Relaxed structures from a DFT study of an adlayer of atomic N on Si-terminated PtSi(011) (axes b < a < c)

They can include metastable forms and reference structures, such as a clean host or a free molecule. Learned potentials proposed many of the starting structures, and made any amorphous part.

A slab (NPt48Si48), relaxed in rev-vdW-DF2 with the first 48 atoms held:
97
Lattice="13.2958 0 0 -5.9615 11.8844 0 0 0 22.5" pbc="T T F"
Si 6.135 1.099 6
Si 12.101 1.52 6
Si 1.321 4.07 6
Si 7.286 4.491 6
Si -3.494 7.041 6
Si 2.472 7.462 6
Si 4.988 10.012 6
Si -2.342 10.433 6
Pt 3.877 0.831 6.859
Pt 8.06 2.352 6.859
Pt -0.938 3.802 6.859
Pt 3.245 5.323 6.859
Pt 7.544 6.773 6.859
Pt -1.569 8.294 6.859
Pt 2.729 9.744 6.859
Pt 6.912 11.265 6.859
Pt 10.164 0.376 7.21
Pt 1.167 1.826 7.21
Pt 5.35 3.347 7.21
Pt 9.648 4.797 7.21
Pt 0.535 6.318 7.21
Pt 4.834 7.768 7.21
Pt -4.279 9.289 7.21
Pt 0.019 10.739 7.21
Si 7.906 0.108 8.069
Si 10.422 2.658 8.069
Si 3.091 3.079 8.069
Si 5.607 5.629 8.069
Si -1.723 6.051 8.069
Si 0.793 8.601 8.069
Si 6.758 9.022 8.069
Si -4.021 11.572 8.069
Si 4.608 0.151 9.099
Si 7.124 2.701 9.099
Si -0.206 3.122 9.099
Si 2.31 5.672 9.099
Si 8.275 6.093 9.099
Si -2.505 8.643 9.099
Si 3.461 9.065 9.099
Si 5.977 11.615 9.099
Pt 0.567 0.984 9.958
Pt 4.866 2.433 9.958
Pt 9.049 3.955 9.958
Pt 0.051 5.405 9.958
Pt 4.234 6.926 9.958
Pt 8.533 8.376 9.958
Pt -0.58 9.897 9.958
Pt 3.719 11.347 9.958
Pt 2.151 3.431 10.233
Pt 5.793 9.353 10.243
Pt -3.242 10.933 10.223
Pt 6.951 0.471 10.268
Pt 11.178 1.969 10.259
Pt 6.361 4.938 10.27
Pt -2.684 6.399 10.264
Pt 1.55 7.916 10.269
Si 7.739 10.624 11.017
Si 8.942 1.646 11.118
Si -1.973 4.258 11.116
Si 4.12 4.611 11.119
Si -0.682 7.576 11.106
Si 1.699 10.217 11.132
Si 2.809 1.302 11.223
Si 6.509 7.22 11.167
Si -1.554 10.137 12.25
Si 5.448 1.596 12.335
Si 8 4.195 12.306
Si 0.701 4.667 12.279
Si 3.256 7.198 12.295
Si 9.202 7.452 12.266
Si 4.382 10.546 12.296
Si -0.358 1.22 12.421
Pt -3.909 9.773 12.66
Pt 10.531 0.986 13.021
Pt 1.537 2.55 12.975
Pt 5.678 3.919 13.055
Pt 10.009 5.345 13.075
Pt 0.921 6.942 13.065
Pt 5.249 8.356 13.093
Pt 6.684 10.839 13.098
Pt 0.365 11.334 13.069
Pt 7.798 1.888 13.185
Pt -1.252 3.403 13.197
Pt 3.036 4.943 13.213
Pt -1.783 7.811 13.177
Pt 2.434 9.354 13.219
Pt 7.257 6.391 13.322
Pt 3.46 0.406 13.35
Si 3.685 2.717 14.123
Si 7.53 8.789 14.145
Si 2.675 11.642 14.147
Si 9.759 3.096 14.166
Si -0.99 5.676 14.17
Si 4.958 6.123 14.175
Si 0.128 9.084 14.158
Si -4.354 10.909 14.683
N 8.079 9.69 15.516

A slab (NPt48Si48), relaxed in rev-vdW-DF2 with the first 48 atoms held:
97
Lattice="13.2958 0 0 -5.9615 11.8844 0 0 0 22.5" pbc="T T F"
Si 6.135 1.099 6
Si 12.101 1.52 6
Si 1.321 4.07 6
Si 7.286 4.491 6
Si -3.494 7.041 6
Si 2.472 7.462 6
Si 4.988 10.012 6
Si -2.342 10.433 6
Pt 3.877 0.831 6.859
Pt 8.06 2.352 6.859
Pt -0.938 3.802 6.859
Pt 3.245 5.323 6.859
Pt 7.544 6.773 6.859
Pt -1.569 8.294 6.859
Pt 2.729 9.744 6.859
Pt 6.912 11.265 6.859
Pt 10.164 0.376 7.21
Pt 1.167 1.826 7.21
Pt 5.35 3.347 7.21
Pt 9.648 4.797 7.21
Pt 0.535 6.318 7.21
Pt 4.834 7.768 7.21
Pt -4.279 9.289 7.21
Pt 0.019 10.739 7.21
Si 7.906 0.108 8.069
Si 10.422 2.658 8.069
Si 3.091 3.079 8.069
Si 5.607 5.629 8.069
Si -1.723 6.051 8.069
Si 0.793 8.601 8.069
Si 6.758 9.022 8.069
Si -4.021 11.572 8.069
Si 4.608 0.151 9.099
Si 7.124 2.701 9.099
Si -0.206 3.122 9.099
Si 2.31 5.672 9.099
Si 8.275 6.093 9.099
Si -2.505 8.643 9.099
Si 3.461 9.065 9.099
Si 5.977 11.615 9.099
Pt 0.567 0.984 9.958
Pt 4.866 2.433 9.958
Pt 9.049 3.955 9.958
Pt 0.051 5.405 9.958
Pt 4.234 6.926 9.958
Pt 8.533 8.376 9.958
Pt -0.58 9.897 9.958
Pt 3.719 11.347 9.958
Pt 2.145 3.445 10.229
Pt 5.798 9.371 10.25
Pt -3.257 10.905 10.248
Pt 6.957 0.473 10.267
Pt 11.183 1.968 10.253
Pt 6.36 4.933 10.261
Pt -2.678 6.405 10.261
Pt 1.547 7.912 10.266
Si 8.955 1.641 11.115
Si -1.97 4.259 11.112
Si 4.125 4.609 11.121
Si 6.514 7.223 11.122
Si -0.687 7.582 11.114
Si 1.702 10.213 11.125
Si 7.767 10.608 11.073
Si 2.791 1.306 11.159
Si 5.527 1.623 12.303
Si 8.031 4.184 12.296
Si 0.706 4.657 12.285
Si 3.229 7.172 12.283
Si 9.207 7.527 12.279
Si -1.562 10.144 12.261
Si 4.379 10.546 12.287
Si -0.33 1.197 12.466
Pt -3.926 9.849 12.843
Pt 10.55 0.98 13.028
Pt 1.565 2.532 12.958
Pt 5.707 3.933 13.048
Pt 10.02 5.377 13.047
Pt 5.218 8.334 13.044
Pt 0.907 6.942 13.059
Pt 6.659 10.819 13.127
Pt 0.413 11.326 13.054
Pt 3.592 0.447 13.179
Pt 7.837 1.888 13.19
Pt -1.243 3.398 13.19
Pt 3.034 4.925 13.206
Pt 7.247 6.37 13.249
Pt -1.788 7.839 13.191
Pt 2.446 9.341 13.209
Si 3.718 2.705 14.093
Si 7.439 8.683 14.11
Si 9.785 3.115 14.162
Si -1.004 5.681 14.156
Si 4.956 6.112 14.163
Si 0.142 9.096 14.152
Si 2.693 11.633 14.158
Si -4.616 10.732 15.01
N 7.849 9.374 15.612

A slab (N4Pt48Si48), relaxed in rev-vdW-DF2 with the first 48 atoms held:
100
Lattice="13.2958 0 0 -5.9615 11.8844 0 0 0 22.5" pbc="T T F"
Si 6.135 1.099 6
Si 12.101 1.52 6
Si 1.321 4.07 6
Si 7.286 4.491 6
Si -3.494 7.041 6
Si 2.472 7.462 6
Si 4.988 10.012 6
Si -2.342 10.433 6
Pt 3.877 0.831 6.859
Pt 8.06 2.352 6.859
Pt -0.938 3.802 6.859
Pt 3.245 5.323 6.859
Pt 7.544 6.773 6.859
Pt -1.569 8.294 6.859
Pt 2.729 9.744 6.859
Pt 6.912 11.265 6.859
Pt 10.164 0.376 7.21
Pt 1.167 1.826 7.21
Pt 5.35 3.347 7.21
Pt 9.648 4.797 7.21
Pt 0.535 6.318 7.21
Pt 4.834 7.768 7.21
Pt -4.279 9.289 7.21
Pt 0.019 10.739 7.21
Si 7.906 0.108 8.069
Si 10.422 2.658 8.069
Si 3.091 3.079 8.069
Si 5.607 5.629 8.069
Si -1.723 6.051 8.069
Si 0.793 8.601 8.069
Si 6.758 9.022 8.069
Si -4.021 11.572 8.069
Si 4.608 0.151 9.099
Si 7.124 2.701 9.099
Si -0.206 3.122 9.099
Si 2.31 5.672 9.099
Si 8.275 6.093 9.099
Si -2.505 8.643 9.099
Si 3.461 9.065 9.099
Si 5.977 11.615 9.099
Pt 0.567 0.984 9.958
Pt 4.866 2.433 9.958
Pt 9.049 3.955 9.958
Pt 0.051 5.405 9.958
Pt 4.234 6.926 9.958
Pt 8.533 8.376 9.958
Pt -0.58 9.897 9.958
Pt 3.719 11.347 9.958
Pt 6.935 0.434 10.231
Pt 11.212 2.001 10.19
Pt 2.119 3.449 10.2
Pt -2.66 6.378 10.231
Pt 5.806 9.38 10.204
Pt -3.26 10.877 10.236
Pt 6.367 4.961 10.254
Pt 1.546 7.899 10.261
Si 8.899 1.702 11.007
Si 2.815 1.286 11.055
Si 4.087 4.655 11.078
Si 6.516 7.227 11.088
Si -0.704 7.577 11.113
Si 7.768 10.661 11.068
Si 1.677 10.178 11.156
Si -1.994 4.203 11.281
Si 4.309 10.418 12.217
Si 5.461 1.6 12.336
Si 0.526 4.567 12.283
Si 9.202 7.599 12.327
Si -1.606 10.135 12.305
Si 8.088 4.188 12.359
Si 3.194 7.139 12.484
Pt 10.538 0.822 12.635
Pt 1.366 2.378 12.746
Pt 5.2 8.327 12.847
Pt 5.626 3.92 12.86
Pt 10.041 5.454 12.981
Pt -4.013 9.928 12.967
Pt 6.593 10.884 13.029
Pt 3.511 0.432 13.136
Pt 7.784 1.936 13.059
Pt 2.877 4.862 13.079
Pt 0.822 6.87 13.064
Pt 0.405 11.317 13.081
Pt 7.262 6.382 13.154
Pt -1.792 7.877 13.22
Pt 2.397 9.351 13.325
Pt -1.373 3.248 13.551
Si -0.136 1.141 14.07
Si 3.39 2.625 14.051
Si 7.251 8.596 14.118
Si 2.709 11.775 14.102
Si -1.126 5.627 14.152
Si 0.107 9.09 14.156
Si 9.989 2.092 14.533
Si 4.756 4.63 14.992
Si -5.142 10.75 15.021
N 9.157 0.894 15.43
N 0.452 0.431 15.488
N 3.693 3.405 15.519
N 7.618 9.267 15.626

A slab (N4Pt48Si48), relaxed in rev-vdW-DF2 with the first 48 atoms held:
100
Lattice="13.2958 0 0 -5.9615 11.8844 0 0 0 22.5" pbc="T T F"
Si 6.135 1.099 6
Si 12.101 1.52 6
Si 1.321 4.07 6
Si 7.286 4.491 6
Si -3.494 7.041 6
Si 2.472 7.462 6
Si 4.988 10.012 6
Si -2.342 10.433 6
Pt 3.877 0.831 6.859
Pt 8.06 2.352 6.859
Pt -0.938 3.802 6.859
Pt 3.245 5.323 6.859
Pt 7.544 6.773 6.859
Pt -1.569 8.294 6.859
Pt 2.729 9.744 6.859
Pt 6.912 11.265 6.859
Pt 10.164 0.376 7.21
Pt 1.167 1.826 7.21
Pt 5.35 3.347 7.21
Pt 9.648 4.797 7.21
Pt 0.535 6.318 7.21
Pt 4.834 7.768 7.21
Pt -4.279 9.289 7.21
Pt 0.019 10.739 7.21
Si 7.906 0.108 8.069
Si 10.422 2.658 8.069
Si 3.091 3.079 8.069
Si 5.607 5.629 8.069
Si -1.723 6.051 8.069
Si 0.793 8.601 8.069
Si 6.758 9.022 8.069
Si -4.021 11.572 8.069
Si 4.608 0.151 9.099
Si 7.124 2.701 9.099
Si -0.206 3.122 9.099
Si 2.31 5.672 9.099
Si 8.275 6.093 9.099
Si -2.505 8.643 9.099
Si 3.461 9.065 9.099
Si 5.977 11.615 9.099
Pt 0.567 0.984 9.958
Pt 4.866 2.433 9.958
Pt 9.049 3.955 9.958
Pt 0.051 5.405 9.958
Pt 4.234 6.926 9.958
Pt 8.533 8.376 9.958
Pt -0.58 9.897 9.958
Pt 3.719 11.347 9.958
Pt 11.166 1.963 10.217
Pt 6.386 5.004 10.237
Pt -2.674 6.359 10.233
Pt 1.584 7.944 10.209
Pt 5.799 9.339 10.194
Pt -3.282 10.893 10.249
Pt 6.928 0.454 10.298
Pt 2.116 3.369 10.281
Si 4.072 4.656 10.981
Si -0.689 7.59 11.027
Si 7.694 10.696 11.049
Si 8.958 1.638 11.124
Si -1.968 4.217 11.229
Si 6.471 7.249 11.248
Si 1.669 10.21 11.155
Si 2.818 1.253 11.27
Si 8.002 4.236 12.208
Si 5.541 1.396 12.298
Si 0.657 4.495 12.313
Si 8.995 7.59 12.307
Si -1.621 10.122 12.271
Si 4.26 10.687 12.274
Si 3.4 7.154 12.406
Pt 5.704 3.761 12.64
Pt 1.007 6.811 12.75
Pt -3.998 9.968 12.799
Pt -1.964 7.821 12.96
Pt 5.186 8.554 12.982
Pt 6.482 11.051 12.994
Pt 1.628 2.465 13.076
Pt 3.119 4.894 13.08
Pt 9.851 5.432 13.051
Pt 7.79 1.869 13.182
Pt 2.401 9.333 13.239
Pt 10.426 1.071 13.29
Pt 0.321 11.128 13.317
Pt 3.655 0.403 13.432
Pt -1.359 3.607 13.509
Pt 7.088 6.514 13.472
Si -0.503 1.382 13.829
Si 0.13 8.639 14.126
Si 7.322 8.99 14.122
Si 3.9 2.779 14.196
Si 9.555 3.298 14.189
Si -0.867 6.064 14.241
Si 2.623 11.603 14.202
Si 5.251 5.033 14.596
Si -4.198 11.583 14.769
N 0.798 1.119 14.891
N -4.85 9.977 14.987
N -0.629 7.509 15.215
N 4.338 3.87 15.474

A slab (N4Pt48Si48), relaxed in rev-vdW-DF2 with the first 48 atoms held:
100
Lattice="13.2958 0 0 -5.9615 11.8844 0 0 0 22.5" pbc="T T F"
Si 6.135 1.099 6
Si 12.101 1.52 6
Si 1.321 4.07 6
Si 7.286 4.491 6
Si -3.494 7.041 6
Si 2.472 7.462 6
Si 4.988 10.012 6
Si -2.342 10.433 6
Pt 3.877 0.831 6.859
Pt 8.06 2.352 6.859
Pt -0.938 3.802 6.859
Pt 3.245 5.323 6.859
Pt 7.544 6.773 6.859
Pt -1.569 8.294 6.859
Pt 2.729 9.744 6.859
Pt 6.912 11.265 6.859
Pt 10.164 0.376 7.21
Pt 1.167 1.826 7.21
Pt 5.35 3.347 7.21
Pt 9.648 4.797 7.21
Pt 0.535 6.318 7.21
Pt 4.834 7.768 7.21
Pt -4.279 9.289 7.21
Pt 0.019 10.739 7.21
Si 7.906 0.108 8.069
Si 10.422 2.658 8.069
Si 3.091 3.079 8.069
Si 5.607 5.629 8.069
Si -1.723 6.051 8.069
Si 0.793 8.601 8.069
Si 6.758 9.022 8.069
Si -4.021 11.572 8.069
Si 4.608 0.151 9.099
Si 7.124 2.701 9.099
Si -0.206 3.122 9.099
Si 2.31 5.672 9.099
Si 8.275 6.093 9.099
Si -2.505 8.643 9.099
Si 3.461 9.065 9.099
Si 5.977 11.615 9.099
Pt 0.567 0.984 9.958
Pt 4.866 2.433 9.958
Pt 9.049 3.955 9.958
Pt 0.051 5.405 9.958
Pt 4.234 6.926 9.958
Pt 8.533 8.376 9.958
Pt -0.58 9.897 9.958
Pt 3.719 11.347 9.958
Pt 11.166 1.968 10.22
Pt 2.097 3.392 10.219
Pt 6.38 4.998 10.213
Pt -2.68 6.376 10.227
Pt 1.559 7.909 10.236
Pt 5.813 9.348 10.203
Pt -3.247 10.929 10.242
Pt 6.929 0.453 10.271
Si 4.045 4.662 10.977
Si 7.753 10.665 11.015
Si 8.955 1.623 11.108
Si -0.692 7.551 11.071
Si 1.687 10.198 11.108
Si -1.919 4.242 11.154
Si 6.525 7.218 11.224
Si 2.498 1.348 11.411
Si 5.506 1.496 12.249
Si 8.023 4.179 12.216
Si 4.232 10.551 12.248
Si -1.654 10.162 12.273
Si 3.229 7.054 12.444
Si 9.069 7.5 12.372
Pt 5.673 3.828 12.624
Si 0.555 4.522 12.603
Pt -4.008 9.868 12.836
Pt 9.97 5.31 12.937
Pt 0.836 6.847 12.941
Pt 5.133 8.35 12.885
Pt 2.883 4.782 12.999
Pt 6.511 10.774 12.954
Pt -1.875 7.844 13.051
Pt 0.364 11.25 13.131
Pt 7.815 1.858 13.16
Pt -1.282 3.193 13.203
Pt 2.37 9.274 13.194
Pt 3.634 0.476 13.261
Pt 10.421 0.869 13.263
Pt 7.12 6.342 13.45
Pt 1.575 2.388 13.592
Si -0.51 1.052 13.811
Si 9.714 3.191 14.092
Si 0.106 8.99 14.083
Si 3.899 2.917 14.221
Si 7.239 8.704 14.174
Si 2.594 11.529 14.198
Si -4.886 11.004 14.721
Si 5.732 4.749 14.809
N 0.734 0.813 14.985
Si -0.777 6.706 15.07
N -0.541 8.338 15.51
N 7.6 9.72 15.5
N 4.664 3.689 15.564

A slab (N8Pt48Si48), relaxed in rev-vdW-DF2 with the first 48 atoms held:
104
Lattice="13.2958 0 0 -5.9615 11.8844 0 0 0 22.5" pbc="T T F"
Si 6.135 1.099 6
Si 12.101 1.52 6
Si 1.321 4.07 6
Si 7.286 4.491 6
Si -3.494 7.041 6
Si 2.472 7.462 6
Si 4.988 10.012 6
Si -2.342 10.433 6
Pt 3.877 0.831 6.859
Pt 8.06 2.352 6.859
Pt -0.938 3.802 6.859
Pt 3.245 5.323 6.859
Pt 7.544 6.773 6.859
Pt -1.569 8.294 6.859
Pt 2.729 9.744 6.859
Pt 6.912 11.265 6.859
Pt 10.164 0.376 7.21
Pt 1.167 1.826 7.21
Pt 5.35 3.347 7.21
Pt 9.648 4.797 7.21
Pt 0.535 6.318 7.21
Pt 4.834 7.768 7.21
Pt -4.279 9.289 7.21
Pt 0.019 10.739 7.21
Si 7.906 0.108 8.069
Si 10.422 2.658 8.069
Si 3.091 3.079 8.069
Si 5.607 5.629 8.069
Si -1.723 6.051 8.069
Si 0.793 8.601 8.069
Si 6.758 9.022 8.069
Si -4.021 11.572 8.069
Si 4.608 0.151 9.099
Si 7.124 2.701 9.099
Si -0.206 3.122 9.099
Si 2.31 5.672 9.099
Si 8.275 6.093 9.099
Si -2.505 8.643 9.099
Si 3.461 9.065 9.099
Si 5.977 11.615 9.099
Pt 0.567 0.984 9.958
Pt 4.866 2.433 9.958
Pt 9.049 3.955 9.958
Pt 0.051 5.405 9.958
Pt 4.234 6.926 9.958
Pt 8.533 8.376 9.958
Pt -0.58 9.897 9.958
Pt 3.719 11.347 9.958
Pt 11.142 1.946 10.173
Pt 2.125 3.375 10.209
Pt 6.409 4.997 10.229
Pt -2.68 6.372 10.207
Pt 6.948 0.421 10.284
Pt 1.552 7.895 10.315
Pt 5.793 9.348 10.28
Pt -3.27 10.912 10.264
Si 4.109 4.629 10.921
Si 8.969 1.626 11.134
Si -0.682 7.552 11.056
Si 7.719 10.718 11.075
Si -1.893 4.269 11.197
Si 6.496 7.249 11.228
Si 1.72 10.177 11.176
Si 2.733 1.306 11.367
Si 5.574 1.528 12.236
Si 9.062 7.632 12.234
Si -1.581 10.142 12.242
Si 8.048 4.22 12.324
Si 3.156 7.101 12.253
Si 4.182 10.521 12.293
Pt -0.747 2.662 12.57
Pt 5.71 3.887 12.714
Pt 9.945 5.455 12.848
Pt -3.94 9.997 12.79
Pt 2.975 4.774 12.937
Pt 0.901 6.854 12.953
Pt -1.905 7.861 12.971
Pt 6.421 10.606 13.008
Pt 7.811 1.943 13.138
Pt 4.975 8.229 13.088
Pt 0.377 11.288 13.078
Si 0.676 4.284 13.342
Pt 3.759 0.414 13.436
Pt 7.219 6.63 13.4
Pt 2.325 9.395 13.361
Pt 10.459 0.957 13.455
Pt 1.818 2.251 13.609
Si 10.685 3.33 13.937
Si 12.86 0.725 13.983
Si 2.568 11.711 14.247
Si 4.036 2.802 14.297
Si 7.591 8.978 14.325
N 0.101 5.462 14.371
Si 4.829 5.207 14.54
N 5.412 6.795 14.632
Si -0.222 8.366 14.559
N 0.649 9.816 14.671
Si -1.462 5.949 14.85
Si -3.881 11.4 14.939
N 0.902 0.793 15.02
N 10.787 4.614 15.032
N -4.383 9.756 15.091
N -1.333 7.511 15.529
N 4.402 3.91 15.552

A slab (N8Pt48Si48), relaxed in rev-vdW-DF2 with the first 48 atoms held:
104
Lattice="13.2958 0 0 -5.9615 11.8844 0 0 0 22.5" pbc="T T F"
Si 6.135 1.099 6
Si 12.101 1.52 6
Si 1.321 4.07 6
Si 7.286 4.491 6
Si -3.494 7.041 6
Si 2.472 7.462 6
Si 4.988 10.012 6
Si -2.342 10.433 6
Pt 3.877 0.831 6.859
Pt 8.06 2.352 6.859
Pt -0.938 3.802 6.859
Pt 3.245 5.323 6.859
Pt 7.544 6.773 6.859
Pt -1.569 8.294 6.859
Pt 2.729 9.744 6.859
Pt 6.912 11.265 6.859
Pt 10.164 0.376 7.21
Pt 1.167 1.826 7.21
Pt 5.35 3.347 7.21
Pt 9.648 4.797 7.21
Pt 0.535 6.318 7.21
Pt 4.834 7.768 7.21
Pt -4.279 9.289 7.21
Pt 0.019 10.739 7.21
Si 7.906 0.108 8.069
Si 10.422 2.658 8.069
Si 3.091 3.079 8.069
Si 5.607 5.629 8.069
Si -1.723 6.051 8.069
Si 0.793 8.601 8.069
Si 6.758 9.022 8.069
Si -4.021 11.572 8.069
Si 4.608 0.151 9.099
Si 7.124 2.701 9.099
Si -0.206 3.122 9.099
Si 2.31 5.672 9.099
Si 8.275 6.093 9.099
Si -2.505 8.643 9.099
Si 3.461 9.065 9.099
Si 5.977 11.615 9.099
Pt 0.567 0.984 9.958
Pt 4.866 2.433 9.958
Pt 9.049 3.955 9.958
Pt 0.051 5.405 9.958
Pt 4.234 6.926 9.958
Pt 8.533 8.376 9.958
Pt -0.58 9.897 9.958
Pt 3.719 11.347 9.958
Pt 11.203 1.969 10.189
Pt 6.388 4.952 10.211
Pt 1.572 7.93 10.21
Pt -3.273 10.891 10.24
Pt 6.933 0.427 10.295
Pt 2.114 3.39 10.286
Pt -2.699 6.37 10.274
Pt 5.801 9.341 10.328
Si 4.1 4.654 10.949
Si 8.947 1.674 10.986
Si -0.718 7.632 10.989
Si 7.772 10.664 11.078
Si 2.768 1.262 11.243
Si -1.956 4.21 11.19
Si 6.537 7.221 11.211
Si 1.723 10.173 11.192
Si 5.417 1.492 12.232
Si 7.995 4.223 12.259
Si 0.565 4.552 12.267
Si 3.244 7.237 12.308
Si -1.649 10.174 12.321
Si 4.295 10.376 12.277
Si 8.998 7.547 12.365
Pt 5.606 3.84 12.715
Pt 0.869 6.898 12.746
Pt 10.529 0.894 12.794
Pt 2.924 4.925 12.935
Pt -4.019 9.861 12.897
Pt 7.73 1.914 12.956
Pt 9.949 5.374 13.03
Pt -1.928 7.861 12.973
Pt 6.526 10.785 13.026
Pt 1.493 2.493 13.053
Pt 0.368 11.258 13.063
Pt 5.175 8.223 13.197
Pt 7.156 6.301 13.297
Pt 3.567 0.482 13.4
Pt -1.292 3.5 13.43
Pt 2.406 9.41 13.38
Si -0.508 1.155 13.676
Si 3.756 2.811 14.191
Si -1.025 5.888 14.206
Si 2.67 11.829 14.215
Si 9.532 2.332 14.524
Si 4.701 5.167 14.538
Si -0.082 8.247 14.536
N 10.254 3.879 14.633
N 5.563 6.639 14.606
N 0.658 9.777 14.647
N 0.798 1.268 14.77
Si 7.624 9.61 14.772
Si -4.121 11.775 14.934
N 9.084 1.002 15.492
N 4.07 3.902 15.488
N -0.554 6.92 15.494
N -4.756 10.506 15.843

A slab (N9Pt48Si48), relaxed in rev-vdW-DF2 with the first 48 atoms held:
105
Lattice="13.2958 0 0 -5.9615 11.8844 0 0 0 22.5" pbc="T T F"
Si 6.135 1.099 6
Si 12.101 1.52 6
Si 1.321 4.07 6
Si 7.286 4.491 6
Si -3.494 7.041 6
Si 2.472 7.462 6
Si 4.988 10.012 6
Si -2.342 10.433 6
Pt 3.877 0.831 6.859
Pt 8.06 2.352 6.859
Pt -0.938 3.802 6.859
Pt 3.245 5.323 6.859
Pt 7.544 6.773 6.859
Pt -1.569 8.294 6.859
Pt 2.729 9.744 6.859
Pt 6.912 11.265 6.859
Pt 10.164 0.376 7.21
Pt 1.167 1.826 7.21
Pt 5.35 3.347 7.21
Pt 9.648 4.797 7.21
Pt 0.535 6.318 7.21
Pt 4.834 7.768 7.21
Pt -4.279 9.289 7.21
Pt 0.019 10.739 7.21
Si 7.906 0.108 8.069
Si 10.422 2.658 8.069
Si 3.091 3.079 8.069
Si 5.607 5.629 8.069
Si -1.723 6.051 8.069
Si 0.793 8.601 8.069
Si 6.758 9.022 8.069
Si -4.021 11.572 8.069
Si 4.608 0.151 9.099
Si 7.124 2.701 9.099
Si -0.206 3.122 9.099
Si 2.31 5.672 9.099
Si 8.275 6.093 9.099
Si -2.505 8.643 9.099
Si 3.461 9.065 9.099
Si 5.977 11.615 9.099
Pt 0.567 0.984 9.958
Pt 4.866 2.433 9.958
Pt 9.049 3.955 9.958
Pt 0.051 5.405 9.958
Pt 4.234 6.926 9.958
Pt 8.533 8.376 9.958
Pt -0.58 9.897 9.958
Pt 3.719 11.347 9.958
Pt 11.185 1.934 10.163
Pt 2.104 3.395 10.209
Pt 6.403 4.974 10.201
Pt -2.695 6.332 10.193
Pt -3.257 10.926 10.235
Pt 6.925 0.434 10.272
Pt 1.52 7.909 10.267
Pt 5.797 9.301 10.282
Si 4.113 4.641 10.931
Si 8.928 1.681 10.962
Si -0.779 7.577 10.964
Si 7.715 10.645 11.045
Si -1.808 4.198 11.087
Si 2.815 1.291 11.193
Si 1.694 10.189 11.159
Si 6.699 7.211 11.303
Si 3.075 7.174 12.237
Si -1.708 10.127 12.248
Si 4.226 10.314 12.242
Si 5.406 1.524 12.256
Si 8.155 4.273 12.45
Pt 5.695 3.885 12.73
Pt -4.056 9.822 12.715
Pt 10.35 0.759 12.83
Pt 2.803 4.896 12.815
Pt 0.725 6.821 12.765
Pt 7.712 1.891 12.936
Pt -1.985 7.83 12.945
Pt 5.06 8.166 12.946
Pt 1.614 2.448 13.046
Pt 6.473 10.721 13.048
Pt 11.514 3.303 13.248
Pt 0.245 11.207 13.158
Si 0.304 4.373 13.283
Pt 2.264 9.343 13.342
Pt 3.558 0.456 13.397
Si 12.706 1.16 13.465
Pt 7.076 6.229 13.525
Si 9.037 7.603 13.644
Pt 9.927 5.434 13.923
Si 3.753 2.798 14.128
Si 0.014 8.796 14.204
Si 2.455 11.681 14.191
Si 4.546 5.207 14.42
N 0.142 5.547 14.516
N 5.274 6.739 14.516
N 0.63 1.305 14.639
Si 9.35 2.083 14.708
Si 7.775 9.521 14.733
Si -1.288 6.447 14.845
Si -4.259 11.843 14.845
N 10.204 3.536 14.855
N 7.938 7.823 14.951
N 4.101 3.882 15.393
N -0.993 8.068 15.369
N 8.848 0.712 15.569
N -4.879 10.615 15.8

A slab (N9Pt48Si48), relaxed in rev-vdW-DF2 with the first 48 atoms held:
105
Lattice="13.2958 0 0 -5.9615 11.8844 0 0 0 22.5" pbc="T T F"
Si 6.135 1.099 6
Si 12.101 1.52 6
Si 1.321 4.07 6
Si 7.286 4.491 6
Si -3.494 7.041 6
Si 2.472 7.462 6
Si 4.988 10.012 6
Si -2.342 10.433 6
Pt 3.877 0.831 6.859
Pt 8.06 2.352 6.859
Pt -0.938 3.802 6.859
Pt 3.245 5.323 6.859
Pt 7.544 6.773 6.859
Pt -1.569 8.294 6.859
Pt 2.729 9.744 6.859
Pt 6.912 11.265 6.859
Pt 10.164 0.376 7.21
Pt 1.167 1.826 7.21
Pt 5.35 3.347 7.21
Pt 9.648 4.797 7.21
Pt 0.535 6.318 7.21
Pt 4.834 7.768 7.21
Pt -4.279 9.289 7.21
Pt 0.019 10.739 7.21
Si 7.906 0.108 8.069
Si 10.422 2.658 8.069
Si 3.091 3.079 8.069
Si 5.607 5.629 8.069
Si -1.723 6.051 8.069
Si 0.793 8.601 8.069
Si 6.758 9.022 8.069
Si -4.021 11.572 8.069
Si 4.608 0.151 9.099
Si 7.124 2.701 9.099
Si -0.206 3.122 9.099
Si 2.31 5.672 9.099
Si 8.275 6.093 9.099
Si -2.505 8.643 9.099
Si 3.461 9.065 9.099
Si 5.977 11.615 9.099
Pt 0.567 0.984 9.958
Pt 4.866 2.433 9.958
Pt 9.049 3.955 9.958
Pt 0.051 5.405 9.958
Pt 4.234 6.926 9.958
Pt 8.533 8.376 9.958
Pt -0.58 9.897 9.958
Pt 3.719 11.347 9.958
Pt 11.205 1.912 10.125
Pt 6.92 0.462 10.209
Pt -2.694 6.353 10.167
Pt 1.538 7.899 10.225
Pt 5.799 9.364 10.201
Pt 2.185 3.474 10.253
Pt 6.313 4.967 10.281
Pt -3.325 10.881 10.32
Si 8.926 1.667 10.916
Si -1.951 4.2 11.027
Si 1.736 10.195 11.04
Si 6.665 7.283 11.123
Si 7.686 10.671 11.139
Si 2.796 1.288 11.158
Si 4.044 4.71 11.277
Si -0.664 7.552 11.26
Si 5.287 1.442 12.225
Si 8.068 4.095 12.32
Si 3.419 7.31 12.273
Si -1.868 9.977 12.348
Si 4.25 10.632 12.326
Si 0.179 4.438 12.527
Pt -2.638 7.705 12.628
Pt 10.41 1.003 12.767
Pt 7.647 1.797 12.821
Pt 0.16 11.166 12.755
Pt 1.655 2.659 12.864
Pt 5.59 3.669 12.88
Pt 1.148 6.974 12.925
Pt 5.373 8.571 12.864
Pt -4.166 9.987 13.007
Pt 6.949 6.087 13.108
Pt 2.393 9.446 13.117
Pt 6.57 11.139 13.118
Pt 11.324 3.507 13.273
Pt 3.37 0.49 13.373
Si -0.597 1.62 13.429
Pt 3.564 5.34 13.577
N -0.168 5.539 13.787
Si 8.662 7.39 13.927
Si 3.761 2.802 14.149
Pt 9.691 5.351 14.206
Si -1.49 6.499 14.364
N 0.637 1.764 14.601
Si 9.166 1.826 14.622
Si 1.159 0.078 14.702
Si 5.28 6.88 14.703
Si 1.614 11.182 14.728
N 9.955 3.354 14.844
Si 0.494 8.384 14.822
N 8.454 8.818 14.761
Si 6.947 9.551 15.081
N 5.602 8.487 15.21
N 8.298 0.638 15.446
N -0.923 7.741 15.366
N 1.39 9.656 15.453
N 7.219 11.156 15.568
